Relaxed structures: Al0.0625Ga0.9375As/In0.4375Al0.5Ga0.0625As0.3125P0.6875 on GaAs(001)

Each layer is strained to the substrate's lattice, and an alloy is one quasirandom cell.

Bulk In0.4375Al0.5Ga0.0625As0.3125P0.6875, strained in its (001) plane (8 Al, 5 As, 1 Ga, 7 In and 11 P atoms), relaxed in r2SCAN+rVV10:
32
Lattice="7.9917 0 0 0 7.9917 0 0 0 11.5056" pbc="T T T"
In 3.976 0.014 0.713
In 0.009 0.064 0.741
In 0.052 3.941 0.7
Al 3.944 3.984 0.659
As 5.881 3.886 2.129
P 5.985 0.115 2.255
As 2.115 3.986 2.267
As 1.996 0.007 2.389
In 5.996 5.997 3.647
Al 2.024 2.032 3.729
Al 5.958 1.997 3.684
Al 1.985 5.956 3.695
P 0 2.104 4.985
P 3.986 1.996 5.088
P 0.095 5.886 5.077
As 3.894 5.997 5.185
In 0.064 0.019 6.468
Al 3.955 0.067 6.496
Al 3.963 3.93 6.486
Al 0.047 3.973 6.456
P 6.002 3.975 7.682
P 5.898 0.019 7.791
P 2.007 3.964 7.883
P 2.119 0.022 7.99
In 5.914 5.957 9.232
Al 2.028 2.018 9.297
In 5.964 2.033 9.289
Ga 2.069 5.966 9.256
P 0.103 1.988 10.635
As 0.081 6.009 10.66
P 3.888 2.096 10.754
P 3.902 5.899 10.77

A superlattice of the two layers (14 Al, 33 As, 23 Ga, 11 In and 15 P atoms), relaxed in r2SCAN:
96
Lattice="7.9917 0 0 0 7.9917 0 0 0 34.2161" pbc="T T T"
Al 0.01 0.021 0.679
Ga 0 3.973 0.706
Ga 3.992 0.061 0.765
Ga 4 3.933 0.758
As 1.978 0.03 2.139
As 6.018 0.011 2.122
As 1.987 3.966 2.14
As 6.008 3.985 2.138
Ga 6.006 1.993 3.549
Ga 1.996 5.994 3.517
Ga 5.997 5.998 3.528
Ga 1.985 1.997 3.573
As 0.002 5.994 4.94
As 3.994 5.994 4.933
As 4.001 1.998 4.951
As 7.986 1.997 4.975
Ga 3.997 3.999 6.353
Ga 7.99 4.003 6.361
Ga 3.996 7.988 6.353
Ga 7.99 7.985 6.362
As 1.998 3.998 7.764
As 5.992 3.999 7.766
As 1.998 7.99 7.763
As 5.992 7.988 7.765
Ga 1.995 1.998 9.171
Ga 5.995 1.999 9.172
Ga 1.995 5.994 9.172
Ga 5.994 5.993 9.174
As -0.001 1.99 10.591
As 3.994 1.998 10.576
As 3.995 5.994 10.571
As 7.99 6.002 10.586
Ga -0.001 4 11.984
Ga 3.992 4.001 11.977
Ga 3.996 7.987 11.978
Al 7.987 7.989 12.013
As 2 4.008 13.391
As 5.985 4.001 13.384
As 2.015 7.98 13.399
As 5.971 7.988 13.408
Ga 2.017 2 14.781
Ga 5.963 2.01 14.798
Ga 2.012 5.993 14.831
Ga 5.971 5.983 14.816
As 0.003 1.99 16.127
As 3.98 2.074 16.23
As 7.98 6.013 16.189
As 4 5.922 16.271
Al 3.982 3.979 17.742
In 4.015 0.021 17.825
In 7.964 0.038 17.813
In 0.017 3.973 17.767
As 5.885 3.881 19.238
As 2.11 3.986 19.301
As 1.985 0.005 19.436
P 5.998 0.112 19.379
Al 1.986 5.954 20.746
In 5.995 5.991 20.745
Al 2.019 2.032 20.777
Al 5.968 1.995 20.782
P 3.976 1.996 22.146
P 0.014 2.106 22.058
P 0.108 5.883 22.144
As 3.881 5.997 22.251
In 0.071 0.017 23.529
Al 3.959 3.928 23.541
Al 0.053 3.974 23.52
Al 3.951 0.068 23.552
P 5.999 3.974 24.731
P 5.895 0.018 24.842
P 2.01 3.963 24.935
P 2.123 0.023 25.047
Al 2.031 2.022 26.341
In 5.961 2.035 26.339
Ga 2.075 5.962 26.297
In 5.913 5.954 26.282
P 0.107 1.995 27.669
As 0.089 6.006 27.694
P 3.883 2.106 27.801
P 3.897 5.89 27.818
In 3.968 0.014 29.242
In 0.063 3.942 29.241
Al 3.935 3.983 29.225
In 0.022 0.067 29.267
As 5.895 3.882 30.662
P 5.987 0.12 30.751
As 2.101 3.984 30.841
As 1.999 0.008 30.928
In 6.018 6.012 32.139
Al 5.97 1.98 32.193
Al 1.966 5.97 32.249
Al 2.017 2.016 32.287
P 7.97 2.01 33.542
P 4.015 1.994 33.589
P 0.068 5.981 33.638
As 3.926 5.995 33.668
